Relaxed structures from a DFT study of Ge on Zr's site in ZrO2 (P21/c)

They can include metastable forms and reference structures, such as a clean host or a free molecule. Learned potentials proposed many of the starting structures, and made any amorphous part.

A periodic cell (GeO96Zr47, charge +1, net moment 1 μB), relaxed in HSE06:
144
Lattice="-4.2917 -10.4497 -5.2508 4.2917 -10.4497 5.2508 -11.1685 5.2249 5.2802" pbc="T T T"
Zr -3.354 -10.235 -3.756
O -4.925 -9.129 -2.825
O -4.491 -11.804 -2.495
O -4.499 -6.575 -2.495
O -2.601 -9.546 -1.863
O -2.587 -14.804 -1.819
O -7.759 -9.527 -1.843
O -2.614 -4.328 -1.823
Zr -6.053 -10.676 -1.53
Zr -6.058 -5.449 -1.519
Zr -3.796 -13.302 -1.098
Zr -3.795 -8.064 -1.113
Zr -8.967 -8.035 -1.113
O -2.117 -17.372 -0.762
O -2.101 -12.169 -0.786
O -7.266 -12.137 -0.768
O -7.266 -6.92 -0.768
O -2.098 -6.938 -0.781
O -12.445 -6.889 -0.742
O -5.373 -14.408 -0.115
O -0.218 -14.429 -0.126
O -5.369 -9.172 -0.149
O -0.232 -9.189 -0.129
O -10.523 -9.145 -0.128
O -5.387 -3.955 -0.117
O -10.561 -3.941 -0.112
O -0.213 -3.946 -0.117
O -4.924 -11.72 0.133
O -10.1 -6.475 0.136
O -4.921 -6.494 0.13
O -3.047 -13.968 0.8
O -8.187 -8.737 0.782
O -3.043 -8.745 0.782
O -13.364 -3.463 0.78
O -8.22 -3.51 0.803
O -3.046 -3.525 0.795
Zr -1.319 -18.056 1.088
Zr -6.479 -12.84 1.107
Zr -1.338 -12.849 1.109
Zr -11.635 -7.636 1.123
Zr -6.466 -7.606 1.105
Zr -1.338 -7.615 1.108
Zr -11.622 -2.378 1.149
Zr -6.499 -2.387 1.115
Zr -1.343 -2.402 1.119
Zr -4.248 -15.453 1.539
Zr 0.925 -15.455 1.535
Zr -9.329 -10.192 1.503
Zr -4.239 -10.229 1.527
Zr 0.892 -10.232 1.527
Zr -9.394 -5.009 1.54
Zr -4.242 -5.001 1.532
Zr 0.931 -5.005 1.542
Zr -4.239 0.227 1.532
O -2.544 -16.596 1.85
O -2.537 -11.356 1.849
O -7.687 -11.361 1.861
O -12.832 -6.121 1.857
O -7.693 -6.135 1.852
O -2.538 -6.138 1.859
O -7.694 -0.889 1.851
O -2.547 -0.919 1.854
O -5.834 -14.332 2.52
O -0.653 -14.338 2.506
O -10.93 -9.204 2.511
O -5.816 -9.117 2.502
O -0.664 -9.11 2.505
O -10.966 -3.892 2.52
O -5.806 -3.881 2.505
O -0.633 -3.896 2.508
O -5.802 1.359 2.504
O -5.409 -16.988 2.784
O -5.359 -11.796 2.766
O -0.207 -11.795 2.755
O -10.523 -6.615 2.772
O -5.359 -6.572 2.76
O -0.193 -6.572 2.763
O -10.501 -1.343 2.779
O -5.367 -1.333 2.775
O -10.541 -12.252 2.947
O -3.484 -14.773 3.419
O -8.864 -14.635 3.433
O -8.627 -9.567 3.427
O 1.655 -9.565 3.42
O -3.475 -9.54 3.422
O -8.638 -4.334 3.432
O -3.464 -4.308 3.412
O -8.621 0.926 3.427
Zr -6.937 -10.69 3.742
Zr -1.774 -10.673 3.737
Zr -6.929 -5.455 3.737
Zr -1.765 -5.452 3.737
Zr -6.922 -0.206 3.74
Zr -6.972 -15.858 3.773
Zr -12.04 -10.74 3.778
Zr -12.075 -5.462 3.756
Zr -12.072 -0.215 3.767
Zr -4.663 -2.832 4.149
Zr -4.677 -13.288 4.156
Zr 0.468 -13.291 4.159
Zr -9.827 -8.079 4.184
Zr -4.678 -8.063 4.16
Zr 0.475 -8.073 4.162
Zr -9.843 -2.842 4.166
Zr -9.835 2.391 4.172
Ge -9.71 -13.234 4.367
O -8.191 -12.179 4.497
O -2.981 -12.157 4.479
O 2.174 -12.175 4.477
O -8.122 -6.947 4.484
O -2.985 -6.911 4.502
O -8.129 -1.7 4.467
O -11.245 -14.308 4.962
O -6.237 -9.181 5.138
O -1.089 -9.17 5.143
O -6.228 -3.944 5.116
O -10.88 -11.732 5.423
O -5.832 -11.718 5.388
O -0.645 -11.719 5.389
O -10.938 -6.506 5.408
O -5.794 -6.487 5.394
O -0.643 -6.501 5.403
O -10.931 -1.268 5.417
O -5.801 -1.24 5.433
O -10.975 3.983 5.422
O 1.289 -8.775 6.02
O -9.083 -3.505 6.046
O -3.889 -3.526 6.025
O -9.054 -8.736 6.071
O -3.915 -8.721 6.06
O -9.051 1.712 6.07
Zr -7.385 -2.38 6.326
Zr -7.343 -7.616 6.377
Zr -2.213 -7.602 6.374
Zr -5.107 -10.219 6.793
Zr -5.084 -4.988 6.762
O -8.536 -11.346 7.132
O -8.541 -6.11 7.115
O -8.474 -0.879 7.123
O -3.433 -6.089 7.154
O -6.933 -4.085 7.545
O -6.67 -9.118 7.776
O -6.233 -6.589 8.04
Zr -7.803 -5.471 9.034

A periodic cell (GeO96Zr47, charge -2), relaxed in HSE06:
144
Lattice="-4.2917 -10.4497 -5.2508 4.2917 -10.4497 5.2508 -11.1685 5.2249 5.2802" pbc="T T T"
Zr -3.417 -10.215 -3.729
O -4.959 -9.091 -2.67
O -4.501 -11.789 -2.498
O -4.495 -6.568 -2.469
O -2.618 -14.769 -1.836
O -7.782 -9.569 -1.803
O -2.621 -9.542 -1.833
O -2.617 -4.322 -1.825
Zr -6.059 -10.668 -1.509
Zr -6.06 -5.454 -1.524
Zr -3.815 -13.291 -1.099
Zr -8.967 -8.066 -1.071
Zr -3.829 -8.059 -1.085
O -2.137 -17.405 -0.789
O -7.241 -12.179 -0.786
O -2.122 -12.147 -0.785
O -12.392 -6.972 -0.778
O -7.257 -6.942 -0.775
O -2.114 -6.938 -0.791
O -0.234 -14.332 -0.15
O -5.378 -14.405 -0.118
O -10.531 -9.203 -0.104
O -5.392 -9.185 -0.085
O -0.248 -9.17 -0.133
O -10.504 -3.976 -0.093
O -5.363 -3.952 -0.13
O -0.234 -3.965 -0.131
O -0.417 -19.769 0.05
O -4.927 -11.718 0.137
O -4.934 -6.494 0.143
O 0.067 -16.794 0.202
O -10.073 -6.51 0.153
O -3.048 -13.959 0.794
O -8.209 -8.709 0.821
O -3.057 -8.733 0.806
O -13.304 -3.56 0.834
O -8.183 -3.515 0.804
O -3.045 -3.499 0.799
Zr -1.317 -18.079 1.081
Zr -6.501 -12.843 1.117
Zr -1.332 -12.839 1.089
Zr -11.653 -7.607 1.13
Zr -6.503 -7.619 1.119
Zr -1.341 -7.619 1.101
Zr -11.619 -2.39 1.145
Zr -6.48 -2.392 1.099
Zr -1.329 -2.375 1.091
Zr -4.235 -15.459 1.541
Zr 0.886 -15.437 1.513
Zr -9.435 -10.256 1.544
Zr -4.25 -10.231 1.541
Zr 0.915 -10.231 1.528
Zr -9.393 -5.005 1.548
Zr -4.241 -4.999 1.523
Zr 0.904 -5.012 1.531
Zr -4.242 0.229 1.532
O -7.679 -11.334 1.838
O -2.539 -11.342 1.836
O -2.541 -6.12 1.831
O -2.533 -0.888 1.845
O -2.552 -16.578 1.863
O -12.851 -6.142 1.871
O -7.68 -6.113 1.852
O -7.676 -0.905 1.851
O -5.802 -14.331 2.516
O -0.66 -14.328 2.496
O -5.809 -9.1 2.526
O -0.668 -9.112 2.498
O -10.961 -9.042 2.527
O -10.946 -3.88 2.536
O -5.801 -3.883 2.489
O -0.666 -3.878 2.506
O -5.812 1.339 2.517
O -10.627 -11.63 2.581
O -0.214 -11.799 2.748
O -5.348 -1.35 2.738
O -5.345 -17.027 2.766
O -5.349 -11.789 2.765
O -5.355 -6.566 2.77
O -0.238 -6.575 2.759
O -10.499 -6.533 2.777
O -10.512 -1.341 2.783
O -8.599 -14.838 3.419
O -3.476 -14.77 3.431
O -3.487 -9.557 3.432
O 1.653 -9.563 3.425
O -8.616 -4.314 3.432
O -3.479 -4.336 3.418
O -8.626 0.885 3.435
O -8.647 -9.583 3.452
Zr -6.919 -15.912 3.735
Zr -12.07 -10.705 3.747
Zr -6.915 -10.666 3.742
Zr -1.769 -10.673 3.726
Zr -12.087 -5.441 3.748
Zr -6.914 -5.443 3.746
Zr -1.776 -5.446 3.734
Zr -12.084 -0.225 3.75
Zr -6.914 -0.236 3.739
Zr -4.673 -2.831 4.149
Zr -4.68 -13.283 4.172
Zr 0.5 -13.27 4.151
Zr -9.834 -8.054 4.161
Zr -4.681 -8.057 4.172
Zr 0.471 -8.062 4.156
Zr -9.828 -2.838 4.188
Zr -9.832 2.383 4.176
Ge -9.537 -13.33 4.254
O -7.938 -12.239 4.48
O -2.955 -12.171 4.463
O 2.202 -12.153 4.469
O -8.114 -6.933 4.479
O -2.969 -6.945 4.464
O -8.126 -1.705 4.497
O -6.242 -9.184 5.148
O -1.109 -9.188 5.127
O -6.217 -3.948 5.092
O -5.759 -1.29 5.333
O -5.714 -11.718 5.426
O -0.625 -11.713 5.373
O -10.948 -6.474 5.395
O -5.794 -6.496 5.398
O -0.649 -6.488 5.385
O -10.961 -1.273 5.399
O -10.89 3.907 5.403
O -9.063 -8.74 6.054
O -3.907 -8.739 6.054
O 1.184 -8.698 6.075
O -9.088 -3.523 6.052
O -3.908 -3.51 6.051
O -9.053 1.685 6.062
Zr -7.367 -7.607 6.387
Zr -2.196 -7.615 6.367
Zr -7.343 -2.396 6.392
Zr -5.098 -10.225 6.8
Zr -5.128 -4.989 6.806
O -8.555 -11.352 7.096
O -8.595 -6.171 7.123
O -3.388 -6.147 7.092
O -8.676 -0.985 7.142
O -6.8 -4.025 7.608
O -6.675 -9.117 7.775
O -6.216 -6.592 8.026
Zr -7.742 -5.387 9.015

A periodic cell (GeO96Zr47, charge -1, net moment 1 μB), relaxed in HSE06:
144
Lattice="-4.2917 -10.4497 -5.2508 4.2917 -10.4497 5.2508 -11.1685 5.2249 5.2802" pbc="T T T"
Ge -3.027 -10.148 -3.571
O -5.023 -9.029 -2.645
O -4.466 -6.532 -2.496
O -4.566 -11.878 -2.447
O -2.587 -9.541 -1.863
O -2.611 -14.765 -1.845
O -7.794 -9.561 -1.815
O -2.609 -4.314 -1.836
Zr -6.025 -10.659 -1.545
Zr -6.059 -5.452 -1.528
Zr -3.826 -13.289 -1.105
Zr -8.96 -8.064 -1.089
Zr -3.857 -8.047 -1.095
O -2.139 -17.35 -0.78
O -2.097 -12.154 -0.792
O -7.262 -12.149 -0.765
O -12.399 -6.951 -0.777
O -7.257 -6.942 -0.77
O -2.11 -6.942 -0.791
O -0.332 -19.508 -0.262
O -5.378 -14.404 -0.121
O -0.227 -14.399 -0.127
O -10.537 -9.175 -0.104
O -5.389 -9.182 -0.072
O -0.217 -9.19 -0.118
O -10.535 -3.955 -0.103
O -5.379 -3.957 -0.117
O -0.222 -3.988 -0.122
O -10.078 -6.493 0.15
O -4.925 -6.501 0.126
O -4.922 -11.715 0.154
O -3.045 -13.963 0.804
O -3.039 -8.763 0.769
O -8.209 -8.735 0.819
O -13.373 -3.53 0.83
O -8.205 -3.513 0.807
O -3.036 -3.511 0.794
Zr -1.298 -18.118 1.108
Zr -6.489 -12.835 1.108
Zr -1.345 -12.842 1.11
Zr -11.639 -7.635 1.106
Zr -6.493 -7.621 1.12
Zr -1.347 -7.622 1.101
Zr -11.64 -2.381 1.132
Zr -6.493 -2.389 1.113
Zr -1.302 -2.343 1.103
Zr -4.229 -15.463 1.535
Zr 0.902 -15.451 1.526
Zr -9.398 -10.234 1.549
Zr -4.253 -10.228 1.542
Zr 0.919 -10.226 1.549
Zr -9.399 -5.002 1.544
Zr -4.234 -4.988 1.524
Zr 0.903 -5.004 1.52
Zr -4.243 0.226 1.538
O -2.526 -16.583 1.85
O -2.542 -11.354 1.848
O -2.546 -6.141 1.842
O -7.694 -0.898 1.848
O -2.551 -0.889 1.846
O -7.697 -11.359 1.872
O -12.766 -6.066 1.858
O -7.692 -6.121 1.851
O -5.802 -14.334 2.513
O -0.658 -14.325 2.502
O -10.955 -9.109 2.52
O -5.819 -9.109 2.533
O -0.67 -9.11 2.502
O -10.956 -3.878 2.534
O -5.806 -3.883 2.504
O -0.658 -3.92 2.493
O -5.823 1.345 2.514
O -5.354 -17.02 2.767
O -10.521 -11.8 2.776
O -5.365 -11.793 2.778
O -0.214 -11.789 2.757
O -10.504 -6.574 2.791
O -5.36 -6.572 2.755
O -0.208 -6.576 2.75
O -10.512 -1.34 2.777
O -5.368 -1.344 2.763
O -8.633 -14.778 3.431
O -3.477 -14.779 3.431
O -8.634 -9.563 3.446
O -3.478 -9.545 3.426
O 1.659 -9.545 3.412
O -8.631 -4.329 3.437
O -3.476 -4.325 3.418
O -8.64 0.887 3.442
Zr -6.929 -15.896 3.742
Zr -1.77 -10.67 3.736
Zr -6.916 -5.444 3.736
Zr -1.764 -5.446 3.726
Zr -6.931 -0.214 3.738
Zr -12.09 -10.68 3.763
Zr -6.932 -10.689 3.763
Zr -12.018 -5.465 3.802
Zr -12.083 -0.226 3.762
Zr -9.87 -13.306 4.169
Zr -4.678 -13.29 4.163
Zr 0.488 -13.277 4.167
Zr -9.82 -8.073 4.181
Zr -4.681 -8.06 4.166
Zr 0.484 -8.056 4.161
Zr -9.824 -2.831 4.179
Zr -4.66 -2.823 4.16
Zr -9.861 2.425 4.182
O -8.131 -12.175 4.511
O -2.975 -12.165 4.472
O 2.128 -12.111 4.483
O -8.117 -6.936 4.481
O -2.971 -6.938 4.471
O -8.117 -1.719 4.477
O -1.094 -9.177 5.135
O -6.231 -3.951 5.125
O -6.243 -9.185 5.154
O -10.985 3.88 5.296
O -10.937 -11.704 5.406
O -5.792 -11.723 5.406
O -0.653 -11.716 5.389
O -10.93 -6.501 5.418
O -5.786 -6.492 5.376
O -0.644 -6.489 5.385
O -10.941 -1.292 5.406
O -5.79 -1.263 5.396
O -3.901 -3.511 6.048
O -9.058 -8.735 6.066
O -3.914 -8.73 6.059
O 1.232 -8.728 6.053
O -9.057 -3.514 6.063
O -9.067 1.733 6.076
Zr -7.352 -7.605 6.376
Zr -2.199 -7.613 6.362
Zr -7.349 -2.39 6.37
Zr -5.109 -10.216 6.81
Zr -5.101 -5.004 6.78
O -8.547 -11.346 7.114
O -8.552 -6.129 7.127
O -3.387 -6.119 7.099
O -8.549 -0.901 7.108
O -6.653 -3.889 7.731
O -6.678 -9.093 7.782
O -6.2 -6.556 7.985
Zr -7.762 -5.437 9.033

A periodic cell (GeO96Zr47), relaxed in HSE06:
144
Lattice="-4.2917 -10.4497 -5.2508 4.2917 -10.4497 5.2508 -11.1685 5.2249 5.2802" pbc="T T T"
Zr -3.351 -10.215 -3.77
O -4.925 -9.125 -2.828
O -4.49 -11.798 -2.507
O -4.504 -6.573 -2.473
O -2.6 -9.532 -1.871
O -2.586 -14.798 -1.823
O -7.756 -9.52 -1.844
O -2.603 -4.313 -1.824
Zr -6.054 -10.677 -1.534
Zr -6.057 -5.444 -1.511
Zr -3.801 -13.303 -1.108
Zr -3.796 -8.061 -1.108
Zr -8.977 -8.042 -1.106
O -2.128 -17.367 -0.753
O -2.114 -12.157 -0.788
O -7.265 -12.131 -0.764
O -7.272 -6.918 -0.765
O -2.105 -6.929 -0.77
O -12.442 -6.9 -0.74
O -5.37 -9.171 -0.15
O -5.376 -14.405 -0.12
O -0.226 -14.4 -0.129
O -10.53 -9.163 -0.119
O -0.244 -9.186 -0.133
O -10.549 -3.94 -0.109
O -5.372 -3.946 -0.125
O -0.207 -3.94 -0.122
O -4.926 -11.719 0.13
O -10.101 -6.482 0.141
O -4.929 -6.491 0.137
O -3.048 -13.969 0.793
O -8.194 -8.752 0.782
O -3.044 -8.747 0.783
O -13.35 -3.458 0.77
O -8.209 -3.517 0.798
O -3.032 -3.517 0.79
Zr -1.318 -18.044 1.092
Zr -6.492 -12.844 1.106
Zr -1.343 -12.847 1.105
Zr -11.637 -7.632 1.125
Zr -6.481 -7.61 1.105
Zr -1.334 -7.619 1.11
Zr -6.496 -2.385 1.115
Zr -1.334 -2.377 1.095
Zr -11.624 -2.375 1.155
Zr -4.249 -15.452 1.54
Zr 0.918 -15.446 1.537
Zr -9.352 -10.217 1.52
Zr -4.245 -10.23 1.526
Zr 0.898 -10.245 1.529
Zr -9.399 -5.006 1.537
Zr -4.237 -4.995 1.523
Zr -4.245 0.237 1.536
Zr 0.951 -5.015 1.551
O -2.547 -16.592 1.86
O -7.685 -11.362 1.867
O -2.548 -11.357 1.851
O -12.836 -6.116 1.853
O -7.7 -6.141 1.851
O -2.539 -6.141 1.859
O -7.701 -0.902 1.866
O -2.556 -0.921 1.862
O -5.825 -14.328 2.517
O -0.65 -14.333 2.502
O -10.935 -9.189 2.517
O -5.818 -9.116 2.5
O -0.666 -9.114 2.509
O -10.965 -3.891 2.519
O -5.799 -3.882 2.484
O -0.628 -3.895 2.501
O -5.805 1.365 2.51
O -5.399 -16.985 2.785
O -5.36 -11.793 2.77
O -0.225 -11.792 2.762
O -10.527 -6.605 2.771
O -5.361 -6.572 2.758
O -0.196 -6.576 2.766
O -10.5 -1.344 2.787
O -5.373 -1.329 2.786
O -10.493 -12.14 2.978
O -3.477 -14.762 3.418
O -8.782 -14.635 3.45
O -8.62 -9.555 3.42
O -3.479 -9.535 3.421
O 1.677 -9.54 3.399
O -8.637 -4.333 3.425
O -3.459 -4.306 3.404
O -8.627 0.914 3.436
Zr -6.939 -10.684 3.743
Zr -1.778 -10.668 3.74
Zr -6.927 -5.455 3.733
Zr -1.765 -5.45 3.734
Zr -6.986 -15.855 3.76
Zr -12.029 -10.743 3.791
Zr -12.079 -5.456 3.754
Zr -12.069 -0.215 3.769
Zr -6.938 -0.237 3.771
Zr -4.661 -2.832 4.147
Zr -4.679 -13.288 4.157
Zr 0.497 -13.267 4.158
Zr -9.833 -8.079 4.177
Zr -4.682 -8.058 4.163
Zr 0.477 -8.075 4.163
Zr -9.829 -2.842 4.18
Zr -9.835 2.387 4.169
Ge -9.683 -13.256 4.314
O -8.188 -12.169 4.505
O -2.987 -12.148 4.487
O 2.186 -12.142 4.48
O -8.135 -6.936 4.485
O -2.99 -6.907 4.505
O -8.121 -1.724 4.495
O -11.22 -14.271 4.968
O -6.234 -9.183 5.134
O -1.09 -9.169 5.143
O -6.215 -3.936 5.069
O -5.83 -11.717 5.394
O -0.647 -11.713 5.396
O -10.951 -6.504 5.403
O -5.811 -6.487 5.385
O -0.648 -6.497 5.405
O -10.933 -1.267 5.421
O -10.958 4.011 5.398
O -10.934 -11.684 5.464
O -5.802 -1.266 5.458
O -9.045 -8.772 6.042
O 1.288 -8.778 6.016
O -3.899 -3.518 6.029
O -3.916 -8.725 6.063
O -9.098 -3.521 6.051
O -9.047 1.705 6.072
Zr -7.363 -7.618 6.376
Zr -2.225 -7.584 6.388
Zr -7.351 -2.471 6.404
Zr -5.106 -10.22 6.797
Zr -5.151 -4.971 6.767
O -8.545 -11.356 7.147
O -8.619 -6.205 7.134
O -8.471 -0.918 7.146
O -3.442 -6.096 7.165
O -6.856 -4.127 7.523
O -6.673 -9.129 7.772
O -6.224 -6.614 8.019
Zr -7.749 -5.409 8.957

A periodic cell (GeO96Zr47, charge -1, net moment 1 μB), relaxed in HSE06:
144
Lattice="-4.2917 -10.4497 -5.2508 4.2917 -10.4497 5.2508 -11.1685 5.2249 5.2802" pbc="T T T"
Zr -3.429 -10.24 -3.729
O -4.959 -9.105 -2.706
O -4.496 -11.787 -2.504
O -4.492 -6.573 -2.486
O -2.609 -9.525 -1.867
O -2.609 -14.775 -1.836
O -7.781 -9.564 -1.815
O -2.615 -4.326 -1.834
Zr -6.065 -10.673 -1.513
Zr -6.059 -5.456 -1.529
Zr -3.808 -13.298 -1.103
Zr -8.969 -8.07 -1.076
Zr -3.823 -8.06 -1.095
O -2.123 -17.397 -0.788
O -7.251 -12.175 -0.785
O -2.12 -12.145 -0.789
O -12.41 -6.941 -0.77
O -7.263 -6.941 -0.779
O -2.113 -6.934 -0.787
O -5.378 -14.406 -0.12
O -0.23 -14.366 -0.143
O -10.54 -9.193 -0.106
O -5.388 -9.183 -0.102
O -0.241 -9.178 -0.132
O -10.526 -3.96 -0.1
O -5.374 -3.951 -0.132
O -0.229 -3.963 -0.13
O -0.303 -19.707 -0.029
O -4.931 -11.719 0.133
O -10.083 -6.497 0.143
O -4.935 -6.496 0.133
O -3.048 -13.959 0.791
O -8.213 -8.723 0.812
O -3.05 -8.746 0.789
O -13.326 -3.523 0.783
O -8.202 -3.507 0.802
O -3.048 -3.511 0.79
Zr -1.304 -18.077 1.071
Zr -6.5 -12.846 1.11
Zr -1.333 -12.841 1.092
Zr -11.654 -7.611 1.126
Zr -6.506 -7.622 1.109
Zr -1.341 -7.618 1.102
Zr -6.487 -2.388 1.1
Zr -1.341 -2.386 1.089
Zr -11.589 -2.373 1.167
Zr -4.233 -15.458 1.534
Zr 0.895 -15.45 1.508
Zr -9.433 -10.263 1.548
Zr -4.248 -10.233 1.533
Zr 0.912 -10.231 1.527
Zr -9.395 -5.005 1.544
Zr -4.248 -5.003 1.521
Zr 0.915 -5.009 1.536
Zr -4.245 0.232 1.528
O -2.542 -16.578 1.849
O -7.678 -11.336 1.84
O -2.542 -11.349 1.84
O -7.689 -6.116 1.845
O -2.547 -6.132 1.841
O -7.69 -0.9 1.847
O -2.538 -0.897 1.844
O -12.85 -6.122 1.856
O -5.809 -14.333 2.515
O -0.656 -14.333 2.493
O -10.961 -9.074 2.523
O -5.819 -9.113 2.52
O -0.667 -9.111 2.501
O -10.957 -3.872 2.528
O -5.808 -3.885 2.49
O -0.661 -3.88 2.504
O -5.812 1.347 2.514
O -0.216 -11.797 2.747
O -10.557 -11.718 2.661
O -5.36 -1.347 2.742
O -5.362 -17.016 2.772
O -5.356 -11.792 2.767
O -5.363 -6.573 2.762
O -0.226 -6.572 2.76
O -10.513 -6.546 2.771
O -10.501 -1.336 2.784
O -8.652 -14.758 3.447
O -3.478 -14.772 3.426
O -8.641 -9.573 3.445
O 1.659 -9.559 3.42
O -3.485 -9.545 3.425
O -8.629 -4.323 3.431
O -3.48 -4.329 3.412
O -8.628 0.9 3.43
Zr -6.918 -15.906 3.747
Zr -12.043 -10.719 3.749
Zr -6.921 -10.653 3.726
Zr -1.77 -10.668 3.728
Zr -12.087 -5.441 3.746
Zr -6.923 -5.447 3.739
Zr -1.775 -5.445 3.732
Zr -6.922 -0.232 3.74
Zr -12.084 -0.221 3.757
Zr 0.494 -13.274 4.146
Zr -4.676 -2.832 4.147
Zr -4.677 -13.287 4.16
Zr -9.838 -8.058 4.165
Zr -4.68 -8.054 4.166
Zr 0.475 -8.063 4.158
Zr -9.82 -2.835 4.196
Zr -9.838 2.389 4.173
Ge -9.476 -13.366 4.326
O -8.047 -12.223 4.474
O -2.971 -12.159 4.468
O 2.195 -12.155 4.464
O -8.121 -6.938 4.474
O -2.98 -6.926 4.483
O -8.123 -1.706 4.493
O -6.237 -9.179 5.139
O -1.105 -9.178 5.132
O -6.226 -3.948 5.098
O -5.784 -11.713 5.408
O -0.634 -11.713 5.373
O -11.013 -11.634 5.447
O -10.947 -6.487 5.395
O -5.801 -6.488 5.394
O -0.649 -6.491 5.391
O -10.954 -1.273 5.406
O -5.771 -1.282 5.351
O -10.915 3.92 5.403
O -3.914 -3.511 6.049
O -9.061 -8.746 6.051
O -3.913 -8.726 6.058
O 1.219 -8.722 6.056
O -9.081 -3.516 6.06
O -9.057 1.7 6.061
Zr -7.371 -7.608 6.381
Zr -2.208 -7.599 6.375
Zr -7.334 -2.4 6.399
Zr -5.1 -10.213 6.798
Zr -5.15 -4.982 6.786
O -8.544 -11.359 7.104
O -8.587 -6.161 7.116
O -3.41 -6.115 7.126
O -8.614 -0.95 7.131
O -6.78 -4.004 7.636
O -6.675 -9.112 7.772
O -6.218 -6.583 8.024
Zr -7.747 -5.393 9.005
